Relaxed structures from a DFT study of the reaction Ga* + 2 Zn(CH3)2(g) → [2 Zn in Ga's place, with 1 CH3 adsorbed]* + Ga(CH3)3(g) at a top Ga atom (originally bonded to 3 O) on bare β-Ga2O3(010)

They can include metastable forms and reference structures, such as a clean host or a free molecule. Learned potentials proposed many of the starting structures, and made any amorphous part.

A slab (CGa47H3O72Zn2), relaxed in r2SCAN+rVV10 with the first 40 atoms held:
125
Lattice="11.595 0 0 -2.9132 11.8541 0 0 0 27.5" pbc="T T F"
O 1.456 0.069 6.014
O 7.253 0.069 6.014
O 1.499 3.641 6.036
O 7.296 3.641 6.036
O 4.134 3.983 6
O 9.931 3.983 6
O -1.263 7.878 6
O 4.535 7.878 6
O 1.372 8.219 6.035
O 7.17 8.219 6.035
O 1.416 11.791 6.014
O 7.213 11.791 6.014
Ga 1.415 1.8 6.404
Ga 7.213 1.8 6.404
Ga -0.049 4.481 6.366
Ga 5.748 4.481 6.366
Ga 2.92 7.38 6.366
Ga 8.718 7.38 6.366
Ga 1.456 10.06 6.404
Ga 7.253 10.06 6.404
Ga 4.34 0.983 7.488
Ga 10.137 0.983 7.488
Ga 3.006 4.064 7.471
Ga 8.803 4.064 7.471
Ga -0.135 7.796 7.471
Ga 5.663 7.796 7.471
Ga -1.469 10.877 7.488
Ga 4.329 10.877 7.488
O 0.099 5.854 7.574
O 5.896 5.854 7.574
O 2.772 6.006 7.574
O 8.57 6.006 7.574
O 0.068 2.008 7.723
O 5.866 2.008 7.723
O 2.818 2.07 7.684
O 8.616 2.07 7.684
O 0.053 9.79 7.684
O 5.85 9.79 7.684
O 2.803 9.852 7.722
O 8.6 9.852 7.722
O 9.986 4.056 9.031
O -1.308 7.816 9.045
O 10.093 0.028 9.135
O 1.544 3.875 9.123
O 7.359 3.88 9.102
O 4.169 4.096 9.072
O 4.49 7.768 9.087
O 7.099 7.992 9.116
O -1.408 11.849 9.101
O 1.38 11.832 9.06
O 4.36 11.842 9.103
Ga 7.148 1.898 9.226
Ga -0.007 4.911 9.179
Ga 5.803 4.918 9.194
Ga 2.877 6.912 9.209
Ga 8.66 6.975 9.169
O 1.332 7.988 9.151
Ga 1.568 9.944 9.234
Ga 1.319 1.894 9.262
Ga 7.333 9.98 9.268
Ga 4.358 1.013 10.529
Ga 2.947 4 10.542
Ga 8.795 4.03 10.51
Ga -0.13 7.846 10.527
O 2.824 2.077 10.612
O 8.624 5.931 10.641
Ga 5.7 7.831 10.571
Ga -1.48 10.888 10.642
Ga 10.12 0.956 10.746
O 5.949 1.909 10.713
O 8.579 2.037 10.651
O 2.871 5.909 10.744
O 5.768 5.895 10.733
O 0.079 5.955 10.66
O 0.101 9.841 10.707
O 5.874 9.787 10.682
Ga 4.354 10.885 10.663
O 0.143 1.836 10.753
O 2.711 10.036 10.758
O 8.534 9.978 10.757
O 10.038 4.003 11.975
O -1.341 7.875 12.042
O 7.204 7.906 12.036
O 1.447 3.887 12.078
O 7.316 3.868 12.054
O 1.403 8.016 12.127
O 4.24 0.251 12.242
Ga 7.279 1.892 12.247
O 4.216 3.813 12.205
O 4.459 7.937 12.178
Ga 5.79 4.879 12.299
Ga -0.063 4.998 12.257
Ga 8.734 6.848 12.26
Ga 2.909 6.928 12.311
Ga 1.463 10.003 12.261
O -1.363 11.847 12.267
O 4.395 11.793 12.278
O 7.131 11.837 12.316
Ga 7.38 9.938 12.412
Ga 1.044 1.903 12.457
Ga 4.21 2.017 13.028
Zn 4.39 9.797 13.286
Ga 8.771 4.069 13.364
Ga 5.957 7.565 13.446
Ga -0.028 7.733 13.382
Ga 2.671 4.229 13.479
Ga -1.465 10.479 13.468
O 8.58 2.274 13.649
Zn 5.861 0.057 13.745
O 5.885 1.915 13.707
O 8.692 5.816 13.741
O 0.07 9.583 13.724
O -0.119 2.037 13.796
O 2.651 2.413 13.85
O 2.893 5.934 13.817
O 5.796 5.851 13.808
O 0.053 5.997 13.763
O 8.612 9.741 13.793
O 2.635 10.097 13.756
O 6.063 9.341 13.857
Ga 9.995 1.016 13.974
C 9.54 0.034 15.589
H 5.557 11.666 15.617
H 7.171 10.949 15.658
H 9.771 0.665 16.448

A slab (CGa47H3O72Zn2), relaxed in r2SCAN+rVV10 with the first 40 atoms held:
125
Lattice="11.595 0 0 -2.9132 11.8541 0 0 0 27.5" pbc="T T F"
O 1.456 0.069 6.014
O 7.253 0.069 6.014
O 1.499 3.641 6.036
O 7.296 3.641 6.036
O 4.134 3.983 6
O 9.931 3.983 6
O -1.263 7.878 6
O 4.535 7.878 6
O 1.372 8.219 6.035
O 7.17 8.219 6.035
O 1.416 11.791 6.014
O 7.213 11.791 6.014
Ga 1.415 1.8 6.404
Ga 7.213 1.8 6.404
Ga -0.049 4.481 6.366
Ga 5.748 4.481 6.366
Ga 2.92 7.38 6.366
Ga 8.718 7.38 6.366
Ga 1.456 10.06 6.404
Ga 7.253 10.06 6.404
Ga 4.34 0.983 7.488
Ga 10.137 0.983 7.488
Ga 3.006 4.064 7.471
Ga 8.803 4.064 7.471
Ga -0.135 7.796 7.471
Ga 5.663 7.796 7.471
Ga -1.469 10.877 7.488
Ga 4.329 10.877 7.488
O 0.099 5.854 7.574
O 5.896 5.854 7.574
O 2.772 6.006 7.574
O 8.57 6.006 7.574
O 0.068 2.008 7.723
O 5.866 2.008 7.723
O 2.818 2.07 7.684
O 8.616 2.07 7.684
O 0.053 9.79 7.684
O 5.85 9.79 7.684
O 2.803 9.852 7.722
O 8.6 9.852 7.722
O 9.983 4.089 9.037
O -1.31 7.81 9.041
O 10.095 0.015 9.119
O 1.539 3.879 9.125
O 7.364 3.891 9.079
O 4.163 4.096 9.069
O 4.487 7.778 9.115
O 7.079 7.99 9.142
O 1.387 11.826 9.062
O 4.367 11.809 9.136
O -1.411 11.852 9.091
Ga 7.153 1.881 9.221
Ga -0.002 4.928 9.189
Ga 5.803 4.911 9.183
Ga 2.878 6.907 9.215
Ga 8.649 6.984 9.168
O 1.336 7.989 9.163
Ga 7.319 9.964 9.217
Ga 1.321 1.897 9.259
Ga 1.6 9.941 9.252
Ga 4.364 1.022 10.524
Ga 2.943 3.976 10.541
Ga 8.785 4.065 10.508
Ga -0.149 7.857 10.531
O 2.808 2.051 10.591
O 8.589 2.071 10.604
Ga -1.443 10.89 10.624
Ga 10.108 0.995 10.695
O 0.14 1.844 10.746
O 5.932 1.954 10.682
O 2.854 5.893 10.746
O 5.762 5.878 10.729
O 0.075 5.973 10.675
O 8.59 5.979 10.666
Ga 5.649 7.812 10.652
O 0.116 9.831 10.707
O 5.912 9.779 10.733
O 8.585 9.923 10.663
Ga 4.367 10.87 10.743
O 2.727 10.019 10.793
O 7.341 3.875 11.995
O 10.03 4.031 11.98
O -1.384 7.913 12.049
O 1.424 3.863 12.099
O 7.363 0.047 12.242
O 4.255 0.211 12.222
Ga 7.285 1.938 12.212
O 4.181 3.737 12.172
Ga 5.755 4.784 12.237
O 1.394 8.032 12.177
O 7.1 7.957 12.204
Ga 7.413 9.965 12.169
O 7.13 11.838 12.233
Ga -0.062 5.005 12.27
Ga 2.894 6.91 12.312
Ga 8.675 6.9 12.287
O 4.472 7.864 12.256
Ga 1.463 10.018 12.281
O -1.394 11.803 12.263
Ga 1.02 1.875 12.465
Ga 4.209 1.93 13.079
Ga 8.752 4.108 13.362
Ga -0.065 7.742 13.39
Ga 2.691 4.188 13.469
Ga -1.589 10.428 13.462
O 8.584 2.312 13.627
Ga 5.884 7.351 13.615
Zn 6.064 0.023 13.685
O 5.899 1.902 13.691
O -0.022 9.59 13.746
O 8.406 9.803 13.727
O -0.127 1.925 13.823
O 2.639 2.37 13.849
O 5.794 5.599 13.805
O 2.865 5.901 13.812
O 8.654 5.851 13.752
O 0.014 6.01 13.773
O 2.574 10.127 13.84
Ga 9.933 0.978 13.925
Zn 4.108 9.29 14.2
O 5.634 8.652 14.793
H 6.575 10.732 15.354
C 6.363 11.797 15.434
H 8.195 0.1 15.528
H 9.723 0.324 16.355

A slab (CGa47H3O72Zn2), relaxed in r2SCAN+rVV10 with the first 40 atoms held:
125
Lattice="11.595 0 0 -2.9132 11.8541 0 0 0 27.5" pbc="T T F"
O 1.456 0.069 6.014
O 7.253 0.069 6.014
O 1.499 3.641 6.036
O 7.296 3.641 6.036
O 4.134 3.983 6
O 9.931 3.983 6
O -1.263 7.878 6
O 4.535 7.878 6
O 1.372 8.219 6.035
O 7.17 8.219 6.035
O 1.416 11.791 6.014
O 7.213 11.791 6.014
Ga 1.415 1.8 6.404
Ga 7.213 1.8 6.404
Ga -0.049 4.481 6.366
Ga 5.748 4.481 6.366
Ga 2.92 7.38 6.366
Ga 8.718 7.38 6.366
Ga 1.456 10.06 6.404
Ga 7.253 10.06 6.404
Ga 4.34 0.983 7.488
Ga 10.137 0.983 7.488
Ga 3.006 4.064 7.471
Ga 8.803 4.064 7.471
Ga -0.135 7.796 7.471
Ga 5.663 7.796 7.471
Ga -1.469 10.877 7.488
Ga 4.329 10.877 7.488
O 0.099 5.854 7.574
O 5.896 5.854 7.574
O 2.772 6.006 7.574
O 8.57 6.006 7.574
O 0.068 2.008 7.723
O 5.866 2.008 7.723
O 2.818 2.07 7.684
O 8.616 2.07 7.684
O 0.053 9.79 7.684
O 5.85 9.79 7.684
O 2.803 9.852 7.722
O 8.6 9.852 7.722
O 4.179 4.1 9.044
O -1.356 7.769 9.027
O 10.096 0.012 9.1
O 1.552 3.889 9.127
O 7.388 3.898 9.101
O 10.001 4.091 9.062
O 4.478 7.781 9.068
O 1.298 7.97 9.149
O 7.092 7.99 9.124
O -1.406 11.833 9.11
O 4.375 11.841 9.104
O 1.395 11.852 9.075
Ga 7.163 1.901 9.226
Ga 0.016 4.936 9.195
Ga 5.817 4.904 9.186
Ga 2.864 6.938 9.203
Ga 8.613 6.923 9.19
Ga 1.324 1.896 9.255
Ga 1.573 9.957 9.267
Ga 7.345 9.959 9.259
Ga 4.34 1.104 10.533
Ga 2.999 4.031 10.529
Ga -0.211 7.819 10.485
Ga 10.136 1.022 10.618
O 2.771 2.089 10.621
O 8.604 2.094 10.638
Ga 8.821 4.031 10.551
Ga 5.657 7.837 10.563
Ga -1.447 10.807 10.618
O 5.936 1.978 10.661
O 0.079 5.937 10.74
O 2.778 5.93 10.727
O 5.891 5.937 10.678
O 8.67 5.94 10.718
O 0.105 9.719 10.69
O 5.895 9.805 10.698
Ga 4.355 10.884 10.673
O 0.175 1.849 10.768
O 2.769 9.935 10.767
O 8.514 9.978 10.758
O 4.101 0.021 11.97
O 4.325 4.023 11.972
O 7.364 3.9 12.12
O 10.109 3.931 12.094
O 4.412 7.813 12.092
O -1.347 7.877 12.073
O 7.151 7.989 12.12
O 7.334 0.063 12.181
O 10.034 0.111 12.248
O 1.597 3.797 12.182
O -1.411 11.71 12.247
Ga 7.046 1.925 12.288
Ga 0.074 4.87 12.286
Ga 5.852 5.004 12.298
Ga 8.663 6.92 12.317
Ga 1.596 10.051 12.321
Ga 1.401 1.774 12.364
Ga 2.932 6.786 12.364
Ga 7.24 10.017 12.358
O 1.574 8.079 12.466
Ga 10.194 1.498 13.441
Ga 3.156 3.794 13.356
Ga 8.752 4.142 13.417
Ga -0.039 7.784 13.384
Ga 5.751 7.781 13.421
Ga -1.59 10.383 13.484
Ga 4.592 0.83 13.556
O 3.009 1.985 13.656
O 5.859 2.061 13.677
O 5.739 9.596 13.731
Zn 4.217 10.667 13.664
O 0.235 1.957 13.81
O 8.667 2.344 13.845
O 2.895 5.587 13.833
O 8.785 5.881 13.795
O 0.153 6.007 13.777
O 5.821 6.028 13.793
O 8.395 9.856 13.812
O -0.047 9.56 13.872
O 2.363 10.858 13.928
Zn 1.491 5.637 15.183
C 1.314 5.387 17.074
H 1.077 4.34 17.274
H 0.502 6 17.463
H 2.236 5.64 17.597

A slab (CGa47H3O72Zn2), relaxed in r2SCAN+rVV10 with the first 40 atoms held:
125
Lattice="11.595 0 0 -2.9132 11.8541 0 0 0 27.5" pbc="T T F"
O 1.456 0.069 6.014
O 7.253 0.069 6.014
O 1.499 3.641 6.036
O 7.296 3.641 6.036
O 4.134 3.983 6
O 9.931 3.983 6
O -1.263 7.878 6
O 4.535 7.878 6
O 1.372 8.219 6.035
O 7.17 8.219 6.035
O 1.416 11.791 6.014
O 7.213 11.791 6.014
Ga 1.415 1.8 6.404
Ga 7.213 1.8 6.404
Ga -0.049 4.481 6.366
Ga 5.748 4.481 6.366
Ga 2.92 7.38 6.366
Ga 8.718 7.38 6.366
Ga 1.456 10.06 6.404
Ga 7.253 10.06 6.404
Ga 4.34 0.983 7.488
Ga 10.137 0.983 7.488
Ga 3.006 4.064 7.471
Ga 8.803 4.064 7.471
Ga -0.135 7.796 7.471
Ga 5.663 7.796 7.471
Ga -1.469 10.877 7.488
Ga 4.329 10.877 7.488
O 0.099 5.854 7.574
O 5.896 5.854 7.574
O 2.772 6.006 7.574
O 8.57 6.006 7.574
O 0.068 2.008 7.723
O 5.866 2.008 7.723
O 2.818 2.07 7.684
O 8.616 2.07 7.684
O 0.053 9.79 7.684
O 5.85 9.79 7.684
O 2.803 9.852 7.722
O 8.6 9.852 7.722
O 4.179 4.1 9.044
O -1.356 7.769 9.027
O 10.096 0.012 9.1
O 1.553 3.889 9.127
O 7.389 3.898 9.101
O 10.001 4.091 9.062
O 4.478 7.781 9.068
O 1.298 7.97 9.149
O 7.092 7.99 9.125
O -1.406 11.833 9.11
O 4.374 11.841 9.105
O 1.395 11.853 9.075
Ga 7.163 1.901 9.227
Ga 0.017 4.936 9.196
Ga 5.817 4.904 9.186
Ga 2.863 6.938 9.203
Ga 8.612 6.923 9.19
Ga 1.324 1.897 9.255
Ga 1.574 9.957 9.268
Ga 7.346 9.959 9.259
Ga 4.341 1.104 10.534
Ga 3 4.031 10.528
Ga -0.213 7.819 10.484
Ga 10.135 1.023 10.617
O 2.771 2.09 10.62
O 8.604 2.095 10.636
Ga 8.821 4.031 10.551
Ga 5.657 7.837 10.562
Ga -1.447 10.807 10.617
O 5.936 1.978 10.663
O 0.078 5.937 10.741
O 2.777 5.929 10.726
O 5.888 5.937 10.679
O 8.669 5.94 10.718
O 0.104 9.719 10.691
O 5.895 9.805 10.699
Ga 4.355 10.884 10.675
O 0.174 1.85 10.767
O 2.768 9.936 10.769
O 8.515 9.977 10.757
O 4.1 0.022 11.971
O 4.322 4.024 11.973
O 7.363 3.9 12.12
O 10.108 3.932 12.095
O 4.413 7.813 12.091
O -1.349 7.877 12.072
O 7.151 7.989 12.121
O 7.333 0.063 12.182
O 10.033 0.111 12.246
O 1.595 3.797 12.184
O -1.412 11.712 12.245
Ga 7.045 1.925 12.293
Ga 0.073 4.872 12.29
Ga 5.85 5.004 12.299
Ga 8.662 6.919 12.318
Ga 1.591 10.051 12.324
Ga 1.398 1.775 12.364
Ga 2.932 6.787 12.361
Ga 7.239 10.017 12.356
O 1.574 8.079 12.468
Ga 10.192 1.496 13.44
Ga 3.152 3.795 13.356
Ga 8.751 4.142 13.416
Ga -0.041 7.784 13.383
Ga 5.751 7.782 13.421
Ga -1.592 10.386 13.483
Ga 4.59 0.831 13.557
O 3.006 1.986 13.658
O 5.857 2.062 13.679
O 5.737 9.596 13.732
Zn 4.215 10.666 13.665
O 0.232 1.953 13.811
O 8.663 2.342 13.841
O 2.896 5.588 13.832
O 8.785 5.881 13.796
O 0.154 6.009 13.779
O 5.819 6.029 13.793
O 8.394 9.858 13.812
O -0.047 9.563 13.866
O 2.362 10.86 13.93
Zn 1.511 5.707 15.19
C 1.32 5.612 17.094
H 1.276 4.566 17.402
H 0.398 6.101 17.407
H 2.164 6.083 17.596

A slab (CGa47H3O72Zn2), relaxed in r2SCAN+rVV10 with the first 40 atoms held:
125
Lattice="11.595 0 0 -2.9132 11.8541 0 0 0 27.5" pbc="T T F"
O 1.456 0.069 6.014
O 7.253 0.069 6.014
O 1.499 3.641 6.036
O 7.296 3.641 6.036
O 4.134 3.983 6
O 9.931 3.983 6
O -1.263 7.878 6
O 4.535 7.878 6
O 1.372 8.219 6.035
O 7.17 8.219 6.035
O 1.416 11.791 6.014
O 7.213 11.791 6.014
Ga 1.415 1.8 6.404
Ga 7.213 1.8 6.404
Ga -0.049 4.481 6.366
Ga 5.748 4.481 6.366
Ga 2.92 7.38 6.366
Ga 8.718 7.38 6.366
Ga 1.456 10.06 6.404
Ga 7.253 10.06 6.404
Ga 4.34 0.983 7.488
Ga 10.137 0.983 7.488
Ga 3.006 4.064 7.471
Ga 8.803 4.064 7.471
Ga -0.135 7.796 7.471
Ga 5.663 7.796 7.471
Ga -1.469 10.877 7.488
Ga 4.329 10.877 7.488
O 0.099 5.854 7.574
O 5.896 5.854 7.574
O 2.772 6.006 7.574
O 8.57 6.006 7.574
O 0.068 2.008 7.723
O 5.866 2.008 7.723
O 2.818 2.07 7.684
O 8.616 2.07 7.684
O 0.053 9.79 7.684
O 5.85 9.79 7.684
O 2.803 9.852 7.722
O 8.6 9.852 7.722
O 4.156 4.115 9.048
O 10.099 0.012 9.112
O 1.499 3.894 9.145
O 7.358 3.897 9.117
O 9.971 4.114 9.066
O -1.343 7.769 9.068
O 4.454 7.783 9.064
O 1.281 7.972 9.149
O 7.066 7.982 9.124
O -1.39 11.825 9.111
O 1.408 11.839 9.054
O 4.388 11.826 9.112
Ga 7.169 1.893 9.243
Ga 5.792 4.918 9.196
Ga -0.016 4.973 9.218
Ga 2.837 6.929 9.207
Ga 8.615 6.94 9.194
Ga 1.557 9.943 9.215
Ga 7.315 9.956 9.173
Ga 1.325 1.897 9.271
Ga 4.333 1.136 10.486
O 2.783 2.1 10.531
Ga 2.96 4.021 10.542
O 8.598 2.069 10.617
Ga 8.776 4.031 10.55
Ga -0.223 7.828 10.581
Ga 5.584 7.813 10.58
O 8.57 9.917 10.628
Ga 10.113 1.024 10.658
O 5.974 1.883 10.704
O 2.748 5.935 10.732
O 5.815 5.931 10.71
O 8.613 5.975 10.737
O 0.097 9.725 10.696
O 5.882 9.795 10.678
O 2.773 9.912 10.704
Ga -1.421 10.866 10.654
Ga 4.337 10.901 10.693
O 0.223 1.667 10.83
O 0.01 5.962 10.776
O 3.998 0.019 11.874
O 4.261 3.914 11.987
O 10.044 3.927 12.026
Ga 7.34 9.961 12.024
O 7.276 3.854 12.112
O 4.31 7.9 12.12
Ga 1.55 10.036 12.142
O 1.491 3.719 12.155
O 7.036 8.019 12.168
O -1.471 8.056 12.218
O 7.049 11.843 12.232
Ga 0.018 4.846 12.327
Ga 5.754 4.937 12.313
O 4.365 11.787 12.293
Ga 7.001 1.858 12.397
Ga 2.814 6.801 12.392
Ga 8.593 6.915 12.351
O 1.375 8.084 12.422
O -1.487 11.467 12.408
Ga 1.255 1.693 12.509
Ga 2.99 3.868 13.354
Ga 8.72 4.096 13.353
Ga -1.648 9.942 13.448
Ga 4.386 0.797 13.502
Ga 5.599 7.722 13.471
O 2.866 1.985 13.623
Ga -0.088 7.613 13.602
Ga 10.011 1.187 13.686
O 5.766 1.877 13.749
O 8.552 2.276 13.719
O 8.163 9.804 13.745
Zn 3.93 10.527 13.723
O 2.888 5.63 13.773
O 8.681 5.831 13.785
O 0.008 5.868 13.799
O 5.805 5.986 13.783
O 0.036 1.837 13.86
O 2.06 10.737 13.851
O 5.361 9.378 14.29
O -0.444 9.152 14.48
Zn 6.777 10.563 14.789
C 9.488 0.368 15.845
H 8.476 0.765 15.901
H 10.213 1.181 15.951
H 6.758 11.625 16.754

A slab (CGa47H3O72Zn2), relaxed in r2SCAN+rVV10 with the first 40 atoms held:
125
Lattice="11.595 0 0 -2.9132 11.8541 0 0 0 27.5" pbc="T T F"
O 1.456 0.069 6.014
O 7.253 0.069 6.014
O 1.499 3.641 6.036
O 7.296 3.641 6.036
O 4.134 3.983 6
O 9.931 3.983 6
O -1.263 7.878 6
O 4.535 7.878 6
O 1.372 8.219 6.035
O 7.17 8.219 6.035
O 1.416 11.791 6.014
O 7.213 11.791 6.014
Ga 1.415 1.8 6.404
Ga 7.213 1.8 6.404
Ga -0.049 4.481 6.366
Ga 5.748 4.481 6.366
Ga 2.92 7.38 6.366
Ga 8.718 7.38 6.366
Ga 1.456 10.06 6.404
Ga 7.253 10.06 6.404
Ga 4.34 0.983 7.488
Ga 10.137 0.983 7.488
Ga 3.006 4.064 7.471
Ga 8.803 4.064 7.471
Ga -0.135 7.796 7.471
Ga 5.663 7.796 7.471
Ga -1.469 10.877 7.488
Ga 4.329 10.877 7.488
O 0.099 5.854 7.574
O 5.896 5.854 7.574
O 2.772 6.006 7.574
O 8.57 6.006 7.574
O 0.068 2.008 7.723
O 5.866 2.008 7.723
O 2.818 2.07 7.684
O 8.616 2.07 7.684
O 0.053 9.79 7.684
O 5.85 9.79 7.684
O 2.803 9.852 7.722
O 8.6 9.852 7.722
O 4.183 4.089 9.044
O 9.994 4.07 9.028
O 4.476 7.775 9.049
O 4.324 0.011 9.107
O 10.089 0.013 9.119
O 1.544 3.854 9.121
O 7.364 3.885 9.093
O -1.324 7.826 9.059
O 7.105 8.003 9.124
O 4.371 11.851 9.091
Ga 7.142 1.899 9.181
Ga 0.017 4.916 9.181
Ga 5.803 4.926 9.187
Ga 2.855 6.939 9.201
Ga 8.652 6.971 9.177
O 1.294 7.992 9.156
Ga 1.529 9.963 9.191
O -1.404 11.798 9.159
Ga 1.351 1.857 9.273
Ga 7.367 9.967 9.281
Ga 2.989 3.991 10.522
Ga 8.786 4.061 10.481
Ga 4.361 1.073 10.611
O 8.585 2.039 10.603
O 2.813 2.056 10.587
Ga -0.179 7.845 10.573
Ga 5.644 7.85 10.554
O 2.813 9.906 10.624
Ga 4.394 10.862 10.627
Ga 10.102 0.919 10.719
O 5.958 1.936 10.688
O 0.009 5.947 10.679
O 2.777 5.914 10.705
O 5.803 5.937 10.689
O 8.603 5.947 10.669
O 5.895 9.792 10.656
O 0.138 1.754 10.775
O 0.133 9.818 10.754
O 8.529 10.034 10.813
Ga -1.449 10.884 10.772
O 1.392 3.854 12.038
O 9.972 3.917 11.97
Ga 7.303 1.868 12.065
O 4.204 3.914 12.073
O 7.22 3.863 12.055
O -1.388 7.862 12.101
O 4.359 7.895 12.067
O 7.144 7.973 12.094
Ga 1.718 9.934 12.092
O 4.322 0.037 12.192
Ga -0.118 4.928 12.237
O 4.268 11.849 12.198
O 9.927 0 12.313
Ga 5.719 4.961 12.278
Ga 2.844 6.871 12.319
Ga 8.634 6.874 12.299
O 1.311 8.017 12.26
Ga 7.361 9.956 12.437
Ga 0.83 2.047 12.502
O -1.344 11.749 12.474
Ga 8.671 4.048 13.331
Ga 2.817 4.091 13.323
Ga 3.099 0.667 13.379
Ga 5.72 7.71 13.388
Ga -0.16 7.512 13.48
O 8.327 2.241 13.648
Zn 4.375 10.515 13.567
O 2.493 2.313 13.72
O 8.665 5.784 13.741
O -0.344 2.064 13.833
O -0.014 5.787 13.794
O 2.823 5.81 13.779
O 5.765 5.974 13.768
O 5.877 9.48 13.791
O 2.574 9.952 13.796
O 8.485 9.842 13.894
Ga 9.804 0.998 13.961
Ga -1.487 10.398 14.047
O -0.349 8.941 14.566
Zn 1.147 10.059 14.939
O -0.146 11.483 14.863
C 9.262 0.051 15.575
H 5.262 11.752 15.607
H 6.842 10.942 15.672
H 9.503 0.691 16.427

A slab (CGa47H3O72Zn2), relaxed in r2SCAN+rVV10 with the first 40 atoms held:
125
Lattice="11.595 0 0 -2.9132 11.8541 0 0 0 27.5" pbc="T T F"
O 1.456 0.069 6.014
O 7.253 0.069 6.014
O 1.499 3.641 6.036
O 7.296 3.641 6.036
O 4.134 3.983 6
O 9.931 3.983 6
O -1.263 7.878 6
O 4.535 7.878 6
O 1.372 8.219 6.035
O 7.17 8.219 6.035
O 1.416 11.791 6.014
O 7.213 11.791 6.014
Ga 1.415 1.8 6.404
Ga 7.213 1.8 6.404
Ga -0.049 4.481 6.366
Ga 5.748 4.481 6.366
Ga 2.92 7.38 6.366
Ga 8.718 7.38 6.366
Ga 1.456 10.06 6.404
Ga 7.253 10.06 6.404
Ga 4.34 0.983 7.488
Ga 10.137 0.983 7.488
Ga 3.006 4.064 7.471
Ga 8.803 4.064 7.471
Ga -0.135 7.796 7.471
Ga 5.663 7.796 7.471
Ga -1.469 10.877 7.488
Ga 4.329 10.877 7.488
O 0.099 5.854 7.574
O 5.896 5.854 7.574
O 2.772 6.006 7.574
O 8.57 6.006 7.574
O 0.068 2.008 7.723
O 5.866 2.008 7.723
O 2.818 2.07 7.684
O 8.616 2.07 7.684
O 0.053 9.79 7.684
O 5.85 9.79 7.684
O 2.803 9.852 7.722
O 8.6 9.852 7.722
O 10.019 4.055 9.018
O 4.316 0.032 9.132
O 7.291 0.008 9.094
O 1.575 3.868 9.103
O 7.365 3.881 9.133
O 4.19 4.095 9.056
O -1.316 7.796 9.064
O 4.487 7.77 9.051
O 1.297 7.988 9.135
O 7.115 7.988 9.138
O -1.414 11.809 9.134
O 7.172 11.851 9.084
Ga 7.102 1.905 9.197
Ga 0.042 4.915 9.178
Ga 5.805 4.942 9.204
Ga 2.858 6.95 9.193
Ga 8.659 6.95 9.191
Ga 1.527 9.976 9.201
Ga 1.36 1.87 9.25
Ga 7.36 9.948 9.284
Ga 2.993 4.027 10.542
Ga 8.852 4.033 10.474
Ga 10.16 0.977 10.601
O 2.782 2.056 10.64
O 8.589 2.058 10.624
Ga -0.143 7.821 10.566
Ga 5.64 7.868 10.561
O 5.885 9.795 10.639
O 2.803 9.926 10.645
Ga 4.388 10.87 10.63
Ga 4.323 1.028 10.704
O 0.158 1.841 10.741
O 5.939 1.909 10.716
O 0.011 5.906 10.694
O 8.604 5.9 10.684
O 2.801 5.954 10.709
O 5.858 5.957 10.714
O 0.136 9.807 10.708
Ga -1.443 10.858 10.723
O 8.519 10.028 10.801
O 1.494 3.856 12.036
O 9.989 3.885 12.028
O 4.24 3.976 12.047
O -1.399 7.866 12.048
Ga 7.289 1.846 12.084
O 4.393 7.925 12.094
O 7.204 8.021 12.146
Ga 1.665 9.977 12.108
O 9.927 0.054 12.203
O 7.176 3.78 12.237
O 1.305 8.021 12.205
O 4.298 11.848 12.224
O 4.286 0.029 12.275
Ga -0.042 4.867 12.261
Ga 5.735 4.996 12.312
Ga 2.853 6.91 12.325
Ga 8.658 6.872 12.289
O -1.322 11.792 12.311
Ga 1.312 1.865 12.359
Ga 7.459 9.994 12.484
Ga 2.886 4.119 13.349
Ga 8.672 4.091 13.365
Ga -0.174 7.568 13.439
Ga 5.768 7.759 13.407
Ga 10.119 1.356 13.46
Zn 4.339 10.427 13.527
O 8.525 2.212 13.708
O 2.745 2.316 13.653
O 0.084 2.02 13.771
O -0.025 5.835 13.764
O 2.848 5.845 13.785
O 8.663 5.818 13.763
O 5.8 6.021 13.793
O 5.933 9.546 13.806
O 2.571 9.867 13.797
Ga 3.963 0.973 13.935
O 8.53 10.227 13.946
Ga -1.38 10.729 13.913
O -0.364 9.098 14.369
H 5.901 2.514 14.633
H 6.399 0.841 14.866
C 5.551 1.523 14.936
Zn 1.141 10.102 14.945
O -0.027 11.61 14.885
H 5.266 1.599 15.988
